Relaxed structures from a DFT study of Ge on Ga's site at the threading mixed (a+c) dislocation in GaN (P63mc)

They can include metastable forms and reference structures, such as a clean host or a free molecule. Learned potentials proposed many of the starting structures, and made any amorphous part.

The defect in the dipole's cell (Ga335GeN336, charge +1), relaxed in r2SCAN:
672
Lattice="19.2073 -19.3712 2.4399 18.9034 19.3712 -3.2153 0 0 10.3674" pbc="T T T"
N 16.954 11.994 -1.865
N 21.709 9.216 -1.777
N 20.169 11.985 -1.758
N 23.336 11.997 -1.796
N 15.48 14.844 -1.805
N 18.728 14.768 -1.658
N 21.921 14.763 -1.638
Ga 28.036 7.458 -1.51
Ga 13.681 10.154 -1.548
Ga 26.447 10.169 -1.375
N 20.628 17.535 -1.432
N 17.451 17.571 -1.442
Ga 16.894 10.115 -1.274
Ga 15.343 12.943 -1.312
Ga 24.908 7.43 -1.203
Ga 23.297 10.161 -1.182
Ga 24.937 12.919 -1.189
Ga 26.613 4.724 -1.125
Ga 18.546 7.349 -1.141
Ga 21.754 7.39 -1.086
Ga 20.114 10.133 -1.149
Ga 18.575 12.897 -1.127
Ga 21.774 12.908 -1.091
Ga 17.161 15.696 -0.997
Ga 20.334 4.613 -0.913
Ga 23.506 4.652 -0.937
Ga 20.362 15.671 -0.938
Ga 28.58 2.103 -0.778
Ga 25.451 1.925 -0.69
Ga 19.086 18.45 -0.712
Ga 35.343 0.97 -0.622
Ga 32.214 1.281 -0.595
Ga 19.143 1.821 -0.623
Ga 22.301 1.866 -0.631
Ge 30.311 -0.514 -0.49
N 32.587 4.803 -0.384
Ga 24.221 -0.887 -0.323
Ga 27.341 -0.775 -0.347
N 7.079 4.64 -0.28
Ga 12.852 0.536 -0.128
Ga 34.177 3.789 -0.11
N 10.354 4.574 -0.112
N 8.862 7.395 -0.061
Ga 26.221 -3.628 0.028
Ga 9.883 0.84 0.029
Ga 3.568 0.918 0.05
Ga 6.732 0.911 0.037
N 31.333 -4.414 0.133
N 10.524 10.206 0.103
N 12.119 7.322 0.222
Ga 16.795 -3.8 0.315
Ga 29.529 -3.662 0.31
Ga 5.444 3.695 0.263
Ga 8.654 3.662 0.331
N 29.54 4.824 0.261
Ga 28.022 -6.39 0.365
N 13.719 4.405 0.404
N 27.973 7.482 0.431
N 13.723 10.176 0.425
Ga 7.21 6.467 0.455
Ga 11.928 3.572 0.558
Ga 10.428 6.41 0.641
N 15.329 7.28 0.592
N 26.401 10.189 0.569
Ga 31.287 -6.319 0.739
N 12.204 -4.77 0.721
Ga 31.194 4.172 0.687
N 24.888 7.422 0.743
N 16.916 10.122 0.691
N 15.374 12.967 0.655
Ga 15.399 -6.585 0.83
N 26.59 4.697 0.816
N 18.565 7.33 0.822
N 20.113 10.135 0.808
N 23.275 10.169 0.768
N 18.571 12.917 0.832
N 24.891 12.949 0.76
N 10.642 -7.434 0.879
N 17.131 4.502 0.927
Ga 29.598 6.633 0.882
N 21.758 7.375 0.868
Ga 12.082 9.2 0.87
N 21.748 12.93 0.862
N 33.481 -1.645 1.01
N 20.364 4.58 1.048
N 23.524 4.623 1.014
Ga 13.674 6.284 1.019
N 17.132 15.726 0.964
N 20.322 15.704 1.018
Ga 28.013 9.287 1.058
Ga 13.699 12.046 1.079
N 7.549 -7.384 1.231
Ga 13.846 -4.06 1.181
N 28.69 2.029 1.171
Ga 15.278 9.169 1.191
N 19.038 18.492 1.242
Ga 12.276 -6.58 1.329
N 9.224 -4.664 1.261
Ga 33.147 -3.53 1.269
N 30.335 -0.634 1.337
N 35.36 1.024 1.335
N 32.238 1.35 1.338
N 19.175 1.777 1.336
N 22.343 1.832 1.327
N 25.516 1.877 1.268
Ga 26.495 6.543 1.314
Ga 24.875 9.256 1.338
N 16.016 1.632 1.352
Ga 28.183 3.854 1.409
Ga 16.953 6.396 1.404
Ga 18.51 9.197 1.404
Ga 16.936 11.977 1.352
Ga 23.338 11.995 1.437
Ga 15.457 14.792 1.408
Ga 10.69 -9.234 1.495
N 6.158 -4.605 1.491
Ga 20.188 6.45 1.548
Ga 23.367 6.482 1.519
Ga 21.715 9.227 1.453
Ga 20.157 11.977 1.468
N 11.202 -1.984 1.56
N 24.256 -0.924 1.631
N 27.394 -0.847 1.601
Ga 15.608 3.505 1.587
Ga 18.706 14.743 1.564
Ga 21.903 14.747 1.591
N 8.057 -1.849 1.679
N 14.766 -1.369 1.702
N 17.91 -1.061 1.722
N 21.091 -0.968 1.662
Ga 35.148 -0.86 1.75
Ga 18.812 3.649 1.744
Ga 25.133 3.737 1.684
Ga 9.162 -6.501 1.774
Ga 10.83 -3.821 1.844
N 4.894 -1.831 1.756
N 12.836 0.568 1.802
Ga 21.997 3.698 1.769
N 34.14 3.861 1.823
Ga 17.43 17.531 1.785
Ga 20.602 17.512 1.795
N 23.041 -3.711 1.945
Ga 32.109 -0.558 1.887
N 19.88 -3.752 2.02
N 26.253 -3.67 1.988
N 3.593 0.943 2.005
N 6.757 0.94 1.992
N 9.898 0.882 1.98
Ga 23.98 0.952 2.045
Ga 27.185 1.044 1.99
N 23.068 -14.725 2.123
Ga 7.765 -3.707 2.129
Ga 17.675 0.826 2.103
Ga 20.812 0.908 2.078
Ga 30.451 1.759 2.098
Ga 33.872 2.008 2.139
N 19.899 -14.721 2.192
N 21.626 -6.487 2.189
N 24.821 -6.457 2.174
N 29.521 -3.585 2.226
Ga 14.657 0.574 2.248
N 5.469 3.72 2.22
N 21.63 -11.98 2.27
N 24.828 -11.969 2.253
N 23.271 -9.224 2.262
N 26.488 -9.198 2.322
N 28.058 -6.403 2.329
N 16.774 -3.884 2.252
Ga 4.63 -3.69 2.25
Ga 29.05 -1.682 2.328
N 8.685 3.699 2.293
N 16.783 -14.657 2.387
N 18.475 -11.968 2.431
N 20.095 -9.247 2.358
N 18.476 -6.539 2.371
Ga 19.56 -1.886 2.438
Ga 22.723 -1.839 2.383
Ga 25.889 -1.786 2.373
Ga 12.88 -1.401 2.403
Ga 9.706 -1.003 2.382
Ga 6.52 -0.93 2.448
N 7.232 6.488 2.415
Ga 19.609 -18.453 2.525
Ga 16.395 -2.037 2.531
Ga 3.347 -0.924 2.487
N 11.961 3.596 2.516
N 31.044 3.753 2.495
N 16.939 -9.255 2.616
N 10.464 6.43 2.608
Ga 21.477 -15.684 2.724
N 15.34 -11.929 2.747
N 31.345 -6.3 2.713
Ga 21.496 -4.622 2.689
Ga 24.672 -4.582 2.668
Ga 11.565 1.698 2.713
Ga 2.049 1.847 2.733
Ga 8.386 1.817 2.723
Ga 5.214 1.85 2.71
Ga 18.341 -15.676 2.84
Ga 23.239 -7.371 2.845
N 15.341 -6.56 2.768
Ga 27.919 -4.509 2.812
N 29.544 6.541 2.821
N 12.116 9.197 2.842
Ga 20.065 -12.918 2.942
Ga 23.224 -12.908 2.853
Ga 21.698 -10.153 2.938
Ga 24.874 -10.127 2.913
Ga 20.091 -7.409 2.95
Ga 26.441 -7.332 2.904
Ga 18.392 -4.684 2.856
Ga 7.1 4.613 2.942
Ga 32.676 4.668 2.876
Ga 28.084 -10.117 3.039
N 13.788 -9.237 3.008
N 13.728 -3.781 3
N 13.734 6.296 2.997
N 27.968 9.247 2.998
Ga 18.554 -10.161 3.117
Ga 29.678 -7.28 3.146
Ga 10.36 4.53 3.101
N 13.717 12.064 3.052
Ga 16.943 -12.881 3.177
N 12.205 -11.889 3.2
Ga 16.97 -7.437 3.232
N 33.117 -3.533 3.215
Ga 8.85 7.377 3.155
N 15.307 9.17 3.163
N 12.214 -6.526 3.269
Ga 15.319 -4.72 3.326
N 26.445 6.491 3.258
N 24.849 9.235 3.285
Ga 10.489 10.19 3.314
N 16.953 11.994 3.319
Ga 15.417 -10.135 3.444
N 10.635 -9.203 3.436
Ga 31.368 -4.44 3.371
N 28.095 3.748 3.351
N 16.978 6.377 3.37
Ga 12.079 7.295 3.431
N 18.523 9.194 3.365
N 21.709 9.216 3.407
N 20.168 11.985 3.425
N 23.336 11.997 3.388
N 15.476 14.842 3.379
N 15.54 3.517 3.524
Ga 29.682 4.763 3.525
N 20.179 6.426 3.505
N 23.336 6.449 3.469
N 18.726 14.769 3.527
N 21.92 14.763 3.546
Ga 13.842 -12.777 3.594
N 25.069 3.683 3.63
Ga 13.757 4.415 3.64
Ga 13.678 10.158 3.635
Ga 13.84 -7.44 3.666
N 9.103 -6.461 3.718
N 35.1 -0.818 3.702
N 18.769 3.618 3.702
N 21.947 3.654 3.723
Ga 28.035 7.458 3.676
N 17.447 17.57 3.745
N 10.735 -3.739 3.78
N 32.075 -0.565 3.813
Ga 15.295 7.286 3.803
Ga 26.447 10.168 3.809
N 20.626 17.536 3.752
Ga 12.266 -10.095 3.866
N 27.092 0.983 3.945
Ga 16.893 10.116 3.909
Ga 15.34 12.943 3.87
Ga 12.35 -4.725 3.967
N 20.757 0.858 4.031
N 23.911 0.897 4
N 30.308 1.389 3.984
Ga 18.546 7.349 4.043
Ga 24.907 7.43 3.982
Ga 20.113 10.133 4.034
Ga 23.297 10.162 4.002
Ga 24.937 12.918 3.995
Ga 10.707 -7.41 4.123
N 7.698 -3.658 4.075
N 17.625 0.785 4.053
N 33.844 2.089 4.087
Ga 17.083 4.552 4.14
Ga 26.611 4.724 4.061
Ga 21.754 7.39 4.098
Ga 18.574 12.897 4.056
Ga 21.774 12.908 4.093
N 4.577 -3.651 4.202
Ga 33.457 -1.733 4.218
N 14.619 0.546 4.181
Ga 23.505 4.651 4.246
Ga 17.156 15.695 4.187
Ga 20.36 15.671 4.245
N 22.67 -1.892 4.337
N 25.834 -1.845 4.327
N 28.973 -1.736 4.281
N 12.826 -1.328 4.339
N 9.646 -0.952 4.341
Ga 20.333 4.612 4.271
N 19.509 -1.941 4.393
N 3.293 -0.882 4.441
N 6.461 -0.884 4.404
Ga 28.585 2.094 4.404
N 19.631 -18.422 4.481
Ga 7.573 -7.38 4.472
Ga 9.253 -4.688 4.505
N 16.392 -2.116 4.482
Ga 25.456 1.918 4.488
Ga 19.084 18.45 4.471
N 21.447 -4.664 4.641
N 24.646 -4.617 4.628
Ga 35.347 0.97 4.561
Ga 32.226 1.247 4.6
Ga 15.99 1.708 4.574
Ga 19.143 1.821 4.56
Ga 22.302 1.866 4.552
N 21.492 -15.661 4.678
Ga 6.151 -4.62 4.727
Ga 30.307 -0.496 4.674
N 11.502 1.782 4.671
N 1.996 1.888 4.686
N 5.167 1.891 4.665
N 8.345 1.865 4.68
N 18.34 -15.644 4.789
N 23.232 -12.891 4.807
N 23.221 -7.386 4.799
N 18.315 -4.743 4.801
N 27.919 -4.546 4.775
Ga 11.149 -2.071 4.793
Ga 27.354 -0.8 4.831
N 32.554 4.767 4.807
N 20.053 -12.902 4.891
N 21.683 -10.151 4.889
N 24.881 -10.122 4.871
N 20.046 -7.43 4.897
N 26.449 -7.342 4.868
Ga 8.025 -1.882 4.906
Ga 14.737 -1.286 4.939
Ga 17.886 -0.999 4.944
Ga 21.06 -0.928 4.889
Ga 24.219 -0.888 4.86
N 7.079 4.641 4.904
N 28.109 -10.113 5.005
Ga 4.866 -1.853 4.985
N 16.906 -12.864 5.119
N 18.516 -10.163 5.062
N 29.714 -7.289 5.119
Ga 12.852 0.537 5.056
Ga 34.172 3.786 5.073
N 10.354 4.574 5.072
N 8.862 7.396 5.122
Ga 18.103 -17.507 5.246
N 16.9 -7.473 5.175
Ga 23.011 -3.678 5.172
Ga 26.211 -3.63 5.209
Ga 9.883 0.84 5.213
Ga 3.569 0.918 5.233
Ga 6.733 0.912 5.221
N 15.202 -4.813 5.263
N 31.311 -4.396 5.316
Ga 19.863 -3.713 5.252
N 10.524 10.209 5.287
Ga 19.955 -14.755 5.427
Ga 23.107 -14.752 5.353
N 15.353 -10.167 5.386
Ga 21.624 -6.462 5.421
Ga 24.801 -6.432 5.4
Ga 29.491 -3.567 5.428
Ga 5.444 3.695 5.446
N 12.119 7.323 5.405
N 13.753 -12.863 5.535
Ga 21.661 -11.991 5.503
Ga 24.839 -11.978 5.479
Ga 23.276 -9.215 5.491
Ga 26.474 -9.194 5.545
Ga 28.021 -6.383 5.55
Ga 16.794 -3.801 5.499
Ga 8.654 3.663 5.514
N 29.556 4.8 5.462
Ga 16.861 -14.706 5.628
Ga 20.12 -9.239 5.595
N 13.765 -7.479 5.607
Ga 18.495 -6.512 5.612
N 13.719 4.405 5.588
Ga 7.21 6.468 5.638
N 27.978 7.473 5.615
N 13.722 10.177 5.608
Ga 18.526 -11.986 5.67
Ga 11.928 3.572 5.741
N 12.202 -10.137 5.805
Ga 10.428 6.41 5.825
N 15.329 7.281 5.776
N 26.403 10.186 5.753
N 15.374 12.969 5.839
Ga 16.983 -9.269 5.859
Ga 31.275 -6.3 5.916
N 12.203 -4.77 5.905
Ga 31.183 4.072 5.911
N 24.889 7.42 5.927
N 16.916 10.123 5.875
N 24.892 12.948 5.943
Ga 15.397 -11.978 5.993
Ga 15.398 -6.586 6.014
N 26.593 4.693 6.003
N 18.565 7.33 6.006
N 20.113 10.136 5.991
N 23.276 10.169 5.952
N 18.571 12.918 6.016
N 21.748 12.93 6.046
N 10.642 -7.435 6.062
N 17.13 4.502 6.111
Ga 29.604 6.616 6.066
N 21.758 7.376 6.052
Ga 12.082 9.201 6.053
N 17.129 15.728 6.148
N 33.47 -1.658 6.188
N 20.363 4.58 6.231
N 23.521 4.624 6.197
Ga 13.674 6.285 6.202
Ga 28.015 9.281 6.24
N 20.321 15.705 6.202
Ga 13.843 -9.267 6.252
Ga 13.7 12.046 6.26
Ga 12.271 -11.927 6.443
N 7.548 -7.384 6.415
N 9.224 -4.664 6.445
Ga 13.846 -4.06 6.366
Ga 33.124 -3.544 6.43
N 25.495 1.879 6.448
N 28.647 2.012 6.352
Ga 15.278 9.169 6.374
N 19.03 18.493 6.425
Ga 12.275 -6.581 6.513
N 35.36 1.025 6.52
N 32.247 1.32 6.539
N 16.015 1.633 6.535
N 19.172 1.777 6.52
N 22.336 1.833 6.51
Ga 26.498 6.54 6.498
Ga 24.875 9.254 6.522
Ga 16.936 11.978 6.536
N 30.292 -0.516 6.601
Ga 28.185 3.841 6.597
Ga 16.952 6.397 6.588
Ga 18.51 9.198 6.587
Ga 21.714 9.227 6.637
Ga 23.338 11.995 6.621
Ga 15.456 14.793 6.591
Ga 10.691 -9.234 6.68
N 6.157 -4.605 6.675
N 11.201 -1.984 6.743
Ga 20.188 6.45 6.732
Ga 23.367 6.483 6.702
Ga 20.157 11.977 6.651
Ga 18.704 14.744 6.748
N 21.086 -0.968 6.846
N 24.245 -0.923 6.816
N 27.361 -0.839 6.779
Ga 15.607 3.505 6.771
Ga 21.902 14.748 6.775
N 4.893 -1.831 6.94
N 8.056 -1.849 6.863
N 14.765 -1.369 6.886
N 17.907 -1.062 6.906
Ga 35.139 -0.86 6.927
Ga 18.811 3.649 6.928
Ga 25.129 3.738 6.866
Ga 9.162 -6.501 6.958
Ga 10.829 -3.822 7.028
N 12.835 0.568 6.985
Ga 21.994 3.698 6.953
N 34.14 3.863 7.005
Ga 17.42 17.534 6.966
Ga 20.598 17.512 6.978
N 23.037 -3.712 7.129
Ga 32.102 -0.598 7.063
N 18.046 -17.458 7.199
N 19.878 -3.753 7.204
N 26.243 -3.669 7.171
N 3.593 0.942 7.188
N 6.757 0.94 7.175
N 9.898 0.882 7.164
Ga 23.967 0.952 7.229
Ga 27.143 1.043 7.17
Ga 30.355 1.468 7.203
N 23.068 -14.725 7.307
Ga 7.765 -3.707 7.313
Ga 17.673 0.826 7.287
Ga 20.808 0.908 7.262
Ga 33.864 2.011 7.318
N 19.898 -14.721 7.376
N 24.828 -11.968 7.437
N 23.27 -9.224 7.445
N 21.625 -6.488 7.373
N 24.82 -6.457 7.357
N 16.773 -3.886 7.436
Ga 4.629 -3.691 7.434
N 29.494 -3.53 7.368
Ga 14.656 0.574 7.431
N 5.469 3.72 7.404
N 21.629 -11.98 7.454
N 20.093 -9.248 7.542
N 26.489 -9.195 7.507
N 28.06 -6.391 7.516
Ga 29.025 -1.643 7.484
N 8.685 3.699 7.477
N 16.78 -14.657 7.571
N 18.473 -11.969 7.615
N 18.474 -6.541 7.555
Ga 19.557 -1.887 7.622
Ga 22.717 -1.841 7.566
Ga 25.875 -1.789 7.554
Ga 12.879 -1.4 7.587
Ga 9.705 -1.003 7.566
Ga 6.52 -0.93 7.632
N 7.232 6.488 7.598
Ga 19.612 -18.453 7.709
Ga 16.393 -2.038 7.715
Ga 3.346 -0.924 7.67
N 11.961 3.596 7.7
N 31.062 3.732 7.732
N 16.935 -9.26 7.801
N 10.464 6.43 7.792
Ga 21.477 -15.684 7.908
N 15.329 -11.942 7.934
N 31.343 -6.293 7.894
Ga 21.494 -4.624 7.873
Ga 24.67 -4.583 7.852
Ga 11.565 1.698 7.897
Ga 2.048 1.847 7.917
Ga 8.386 1.817 7.907
Ga 5.214 1.85 7.894
Ga 18.34 -15.676 8.024
Ga 23.223 -12.908 8.037
Ga 23.239 -7.371 8.028
N 15.34 -6.562 7.952
Ga 18.39 -4.685 8.04
Ga 27.93 -4.488 7.977
N 29.544 6.545 8.003
N 12.118 9.196 8.026
Ga 20.063 -12.918 8.125
Ga 21.698 -10.153 8.122
Ga 24.875 -10.125 8.096
Ga 20.09 -7.41 8.133
Ga 26.443 -7.326 8.085
Ga 7.1 4.613 8.125
Ga 32.673 4.683 8.051
Ga 28.084 -10.115 8.222
N 13.785 -9.24 8.192
N 13.728 -3.782 8.184
N 13.735 6.296 8.18
N 27.968 9.248 8.181
N 13.725 12.058 8.234
Ga 18.553 -10.162 8.301
Ga 29.678 -7.276 8.328
Ga 10.36 4.529 8.285
Ga 8.85 7.377 8.339
N 15.309 9.168 8.346
Ga 16.939 -12.883 8.362
N 12.201 -11.895 8.382
Ga 16.968 -7.441 8.416
N 33.117 -3.528 8.392
N 26.447 6.49 8.441
N 12.213 -6.528 8.453
Ga 15.319 -4.722 8.51
N 28.099 3.742 8.538
N 18.524 9.194 8.549
N 24.85 9.235 8.469
Ga 10.489 10.187 8.499
Ga 15.411 -10.143 8.628
N 10.635 -9.206 8.62
Ga 31.381 -4.442 8.556
N 16.979 6.377 8.554
Ga 12.08 7.294 8.615
N 15.54 3.517 8.708
Ga 29.69 4.759 8.688
N 20.179 6.426 8.689
N 23.336 6.45 8.653
Ga 13.825 -12.804 8.774
N 25.069 3.685 8.813
Ga 13.757 4.414 8.824
Ga 13.839 -7.443 8.85
N 9.103 -6.462 8.901
N 35.077 -0.816 8.881
N 18.769 3.618 8.886
N 21.948 3.654 8.907
Ga 12.265 -10.102 9.05
N 10.735 -3.739 8.963
N 32.03 -0.591 9.041
Ga 15.296 7.285 8.986
N 27.084 0.996 9.134
Ga 12.35 -4.726 9.15
N 17.626 0.785 9.237
N 20.757 0.858 9.215
N 23.911 0.898 9.186
N 30.276 1.296 9.171
Ga 10.707 -7.412 9.307
N 7.698 -3.659 9.259
N 33.839 2.089 9.268
Ga 17.084 4.552 9.324
N 4.576 -3.652 9.386
N 28.988 -1.657 9.435
Ga 33.455 -1.748 9.42
N 14.62 0.546 9.365
N 22.674 -1.892 9.521
N 25.846 -1.843 9.513
N 12.826 -1.328 9.523
N 9.646 -0.952 9.525
N 19.51 -1.941 9.577
N 3.291 -0.882 9.625
N 6.46 -0.884 9.587
N 19.631 -18.422 9.665
Ga 7.574 -7.382 9.655
Ga 9.253 -4.688 9.689
N 16.393 -2.116 9.665
N 21.45 -4.663 9.825
N 24.655 -4.614 9.813
Ga 15.99 1.708 9.758
N 5.167 1.89 9.848
N 21.493 -15.661 9.861
Ga 6.151 -4.62 9.91
N 11.502 1.781 9.855
N 1.994 1.887 9.87
N 8.345 1.865 9.864
N 18.341 -15.644 9.973
N 23.232 -12.891 9.991
N 23.223 -7.384 9.983
N 26.451 -7.339 10.05
N 18.317 -4.742 9.985
N 27.941 -4.534 9.956
Ga 11.149 -2.071 9.976
N 20.055 -12.902 10.075
N 21.684 -10.15 10.073
N 24.882 -10.121 10.054
N 20.047 -7.429 10.081
Ga 8.025 -1.882 10.09
Ga 14.737 -1.286 10.123
Ga 17.887 -0.999 10.127
Ga 21.062 -0.928 10.073
N 18.517 -10.162 10.245
N 28.109 -10.113 10.188
Ga 4.864 -1.853 10.168
N 16.908 -12.863 10.303
N 29.718 -7.291 10.303
Ga 18.101 -17.507 10.429
N 16.901 -7.471 10.359
N 15.203 -4.812 10.447
Ga 19.865 -3.712 10.436
Ga 23.015 -3.678 10.356
Ga 23.107 -14.752 10.536
Ga 19.956 -14.755 10.61
N 15.356 -10.162 10.569
Ga 21.625 -6.462 10.605
Ga 24.802 -6.43 10.584
N 13.758 -12.85 10.714
Ga 21.662 -11.99 10.687
Ga 24.839 -11.978 10.662
Ga 23.277 -9.215 10.675
Ga 26.474 -9.194 10.728
Ga 16.861 -14.706 10.811
Ga 20.121 -9.238 10.779
N 13.766 -7.478 10.79
Ga 18.497 -6.51 10.795
Ga 18.528 -11.985 10.854
N 12.203 -10.135 10.989
Ga 16.985 -9.266 11.041
Ga 15.4 -11.972 11.172
Ga 13.844 -9.265 11.435
Ga 12.272 -11.926 11.625
N 18.041 -17.459 12.383
